Relaxed structures: Fm-3m CaF2(110) on Fm-3m KCl(110)

4 cells of CaF2(110) on 3 of KCl(110), with [1-10] along [1-1-2]; the film is strained by −0.4% and −0.4% in the plane and +0.4% along its normal. The learned potential PET-MAD placed the film on the substrate, for up to three pairs of terminations. DFT then relaxed up to 6 Å on each side of the interface, with the rest of the substrate held and the rest of the film rigid, and the same atoms of each slab alone.

The interface (40 Ca, 27 Cl, 80 F and 27 K atoms), relaxed in r2SCAN+rVV10:
174
Lattice="4.4126 6.2403 0 -8.8252 6.2403 0 0 0 50.4" pbc="T T F"
Cl -4.405 3.118 6.511
Cl 0.008 3.118 6.511
Cl -4.405 9.358 6.511
K -4.417 6.239 6.564
K -0.004 6.239 6.564
K 4.409 6.239 6.564
K -2.202 3.123 8.64
Cl -6.62 6.243 8.649
Cl -2.208 6.243 8.649
Cl 2.205 6.243 8.649
K -6.614 9.363 8.64
K -2.202 9.363 8.64
K 0 0 10.882
Cl -4.413 3.12 10.882
Cl 0 3.12 10.882
K -4.413 6.24 10.882
K 0 6.24 10.882
Cl -4.413 9.361 10.882
K -2.206 3.12 13.089
K 2.206 3.12 13.089
Cl -6.619 6.24 13.089
Cl -2.206 6.24 13.089
Cl 2.206 6.24 13.089
K -2.206 9.361 13.089
K 0 0 15.295
Cl -4.413 3.12 15.295
Cl 0 3.12 15.295
K -4.413 6.24 15.295
K 0 6.24 15.295
Cl -4.413 9.361 15.295
K -2.206 3.12 17.501
K 2.206 3.12 17.501
Cl -6.619 6.24 17.501
Cl -2.206 6.24 17.501
Cl 2.206 6.24 17.501
K -2.206 9.361 17.501
Cl -0.05 3.139 19.704
K -8.796 6.252 19.655
Cl -4.375 9.357 19.653
Cl -0.024 9.36 19.711
K -4.343 6.218 19.758
K -0.095 6.265 19.765
K 2.237 3.167 21.747
Cl 2.192 6.26 21.77
Cl -6.511 6.296 21.875
K -2.269 3.129 21.99
K -2.27 9.342 21.965
Cl -2.315 6.189 22.221
K 0.031 0.16 23.737
Cl 0.209 2.979 24.013
Cl -0.121 8.919 23.974
Cl -4.587 9.796 23.999
K 0.292 5.907 24.18
K -4.954 6.781 24.595
F -7.446 6.066 26.183
F -3.091 7.351 26.443
F -0.886 1.022 26.499
F 1.421 4.449 26.504
F -5.153 4.5 26.53
F -0.866 5.983 26.476
Ca 1.204 2.095 26.594
Ca -0.842 8.358 26.578
Ca -5.212 11.207 26.627
F -3.076 2.837 26.706
F -5.433 8.909 26.678
Ca -2.953 5.062 26.752
Ca -1.945 1.932 28.418
F 0.227 2.793 28.448
Ca -6.327 5.14 28.388
Ca 0.298 5.148 28.418
Ca -4.16 8.197 28.407
F -1.953 9.024 28.412
F -4.077 10.581 28.416
F -1.871 4.352 28.538
F 2.51 5.841 28.504
F -4.11 5.9 28.521
F -6.449 7.397 28.462
F 0.241 7.443 28.458
F -5.248 4.327 30.349
F -5.237 8.997 30.337
F -0.825 1.2 30.375
Ca 1.368 1.976 30.385
F -3.032 2.754 30.367
F 1.371 4.313 30.371
Ca -3.021 5.104 30.42
Ca 3.593 5.095 30.398
F -7.448 5.862 30.384
F -0.813 5.902 30.394
F -3.03 7.462 30.373
Ca -0.83 8.232 30.381
Ca -1.929 1.981 32.297
F 0.282 2.758 32.296
F -1.933 4.324 32.297
Ca -6.342 5.101 32.297
Ca 0.277 5.101 32.297
F -4.13 5.878 32.296
F 2.488 5.878 32.296
F -6.346 7.445 32.297
F 0.273 7.445 32.297
Ca -4.135 8.221 32.297
F -1.924 8.998 32.296
F -4.139 10.565 32.297
F -0.83 1.204 34.223
Ca 1.38 1.981 34.223
F -3.027 2.758 34.222
F -5.243 4.324 34.223
F 1.376 4.324 34.223
Ca -3.032 5.101 34.223
Ca 3.587 5.101 34.223
F -7.44 5.878 34.222
F -0.821 5.878 34.222
F -3.036 7.445 34.223
Ca -0.826 8.221 34.223
F -5.234 8.998 34.222
Ca -1.929 1.981 36.149
F 0.282 2.758 36.148
F -1.933 4.324 36.149
Ca -6.342 5.101 36.149
Ca 0.277 5.101 36.149
F -4.13 5.878 36.148
F 2.488 5.878 36.148
F -6.346 7.445 36.149
F 0.273 7.445 36.149
Ca -4.135 8.221 36.149
F -1.924 8.998 36.148
F -4.139 10.565 36.149
F -0.83 1.204 38.075
Ca 1.38 1.981 38.075
F -3.027 2.758 38.074
F -5.243 4.324 38.075
F 1.376 4.324 38.075
Ca -3.032 5.101 38.075
Ca 3.587 5.101 38.075
F -7.44 5.878 38.074
F -0.821 5.878 38.074
F -3.036 7.445 38.075
Ca -0.826 8.221 38.075
F -5.234 8.998 38.074
Ca -1.927 1.981 39.98
F 0.286 2.756 40.013
F -1.929 4.324 40.012
Ca -6.339 5.101 39.98
Ca 0.28 5.101 39.98
F -4.126 5.876 40.013
F 2.493 5.876 40.013
F -6.341 7.444 40.012
F 0.278 7.444 40.012
Ca -4.133 8.221 39.98
F -1.92 8.997 40.013
F -4.135 10.564 40.012
F -0.819 1.199 41.903
F -3.032 2.763 41.906
F -5.231 4.319 41.903
F 1.388 4.319 41.903
F -7.444 5.883 41.906
F -0.825 5.883 41.906
F -3.025 7.44 41.903
F -5.238 9.003 41.906
Ca 1.384 1.98 42.006
Ca -3.029 5.1 42.006
Ca 3.59 5.1 42.006
Ca -0.823 8.22 42.006
Ca -1.923 1.98 43.689
Ca -6.335 5.1 43.689
Ca 0.284 5.1 43.689
Ca -4.129 8.22 43.689
F 0.235 2.795 43.871
F -1.867 4.282 43.871
F -4.178 5.915 43.871
F 2.441 5.915 43.871
F -6.28 7.402 43.871
F 0.339 7.403 43.871
F -1.971 9.036 43.871
F -4.073 10.523 43.871

The strained slab of Fm-3m CaF2(110) alone (40 Ca and 80 F atoms), relaxed in r2SCAN+rVV10:
120
Lattice="4.4126 6.2403 0 -8.8252 6.2403 0 0 0 30.72" pbc="T T F"
F -0.778 1.165 6.696
F -3.081 2.794 6.696
F -5.19 4.285 6.696
F 1.429 4.286 6.696
F -7.493 5.914 6.695
F -0.874 5.914 6.696
F -2.984 7.406 6.696
F -5.287 9.034 6.696
Ca 1.379 1.98 6.861
Ca -3.033 5.1 6.861
Ca 3.586 5.1 6.861
Ca -0.827 8.22 6.861
Ca -1.931 1.98 8.553
F 0.273 2.763 8.65
Ca -6.343 5.101 8.553
Ca 0.275 5.101 8.553
F -4.14 5.883 8.65
F 2.479 5.882 8.65
Ca -4.137 8.221 8.553
F -1.934 9.003 8.65
F -1.928 4.319 8.651
F -6.341 7.439 8.651
F 0.278 7.439 8.651
F -4.134 10.559 8.651
F -0.833 1.204 10.543
F -3.032 2.758 10.543
F -5.246 4.324 10.543
F 1.373 4.324 10.543
F -7.444 5.878 10.543
F -0.825 5.878 10.543
F -3.039 7.444 10.543
F -5.238 8.999 10.542
Ca 1.377 1.981 10.575
Ca -3.036 5.101 10.575
Ca 3.583 5.101 10.575
Ca -0.83 8.221 10.575
Ca -1.934 1.981 12.473
F 0.277 2.758 12.472
F -1.939 4.325 12.473
Ca -6.347 5.101 12.473
Ca 0.272 5.101 12.473
F -4.136 5.878 12.472
F 2.483 5.878 12.472
F -6.351 7.445 12.473
F 0.268 7.445 12.473
Ca -4.141 8.222 12.473
F -1.93 8.999 12.472
F -4.145 10.565 12.473
F -0.836 1.205 14.399
Ca 1.375 1.981 14.399
F -3.033 2.758 14.398
F -5.248 4.325 14.399
F 1.371 4.325 14.399
Ca -3.038 5.101 14.399
Ca 3.581 5.101 14.399
F -7.445 5.878 14.398
F -0.827 5.878 14.398
F -3.042 7.445 14.399
Ca -0.831 8.222 14.399
F -5.239 8.999 14.398
Ca -1.934 1.981 16.325
F 0.277 2.758 16.324
F -1.939 4.325 16.325
Ca -6.347 5.101 16.325
Ca 0.272 5.101 16.325
F -4.136 5.878 16.324
F 2.483 5.878 16.324
F -6.351 7.445 16.325
F 0.268 7.445 16.325
Ca -4.141 8.222 16.325
F -1.93 8.999 16.324
F -4.145 10.565 16.325
F -0.836 1.205 18.251
Ca 1.375 1.981 18.251
F -3.033 2.758 18.25
F -5.248 4.325 18.251
F 1.371 4.325 18.251
Ca -3.038 5.101 18.251
Ca 3.581 5.101 18.251
F -7.445 5.878 18.25
F -0.827 5.878 18.25
F -3.042 7.445 18.251
Ca -0.831 8.222 18.251
F -5.239 8.999 18.25
Ca -1.932 1.981 20.155
F 0.281 2.757 20.189
F -1.934 4.324 20.188
Ca -6.345 5.101 20.155
Ca 0.274 5.101 20.155
F -4.132 5.877 20.189
F 2.487 5.877 20.189
F -6.347 7.444 20.188
F 0.272 7.444 20.188
Ca -4.138 8.221 20.155
F -1.925 8.997 20.189
F -4.141 10.564 20.188
F -0.824 1.2 22.079
F -3.037 2.763 22.082
F -5.237 4.32 22.079
F 1.382 4.32 22.079
F -7.45 5.884 22.082
F -0.831 5.884 22.082
F -3.03 7.44 22.079
F -5.244 9.004 22.082
Ca 1.378 1.98 22.182
Ca -3.034 5.1 22.182
Ca 3.584 5.1 22.182
Ca -0.828 8.22 22.182
Ca -1.928 1.98 23.865
Ca -6.341 5.1 23.865
Ca 0.278 5.1 23.865
Ca -4.134 8.22 23.865
F 0.229 2.796 24.047
F -1.873 4.283 24.047
F -4.183 5.916 24.047
F 2.436 5.916 24.047
F -6.285 7.403 24.047
F 0.334 7.403 24.047
F -1.977 9.036 24.047
F -4.079 10.523 24.047
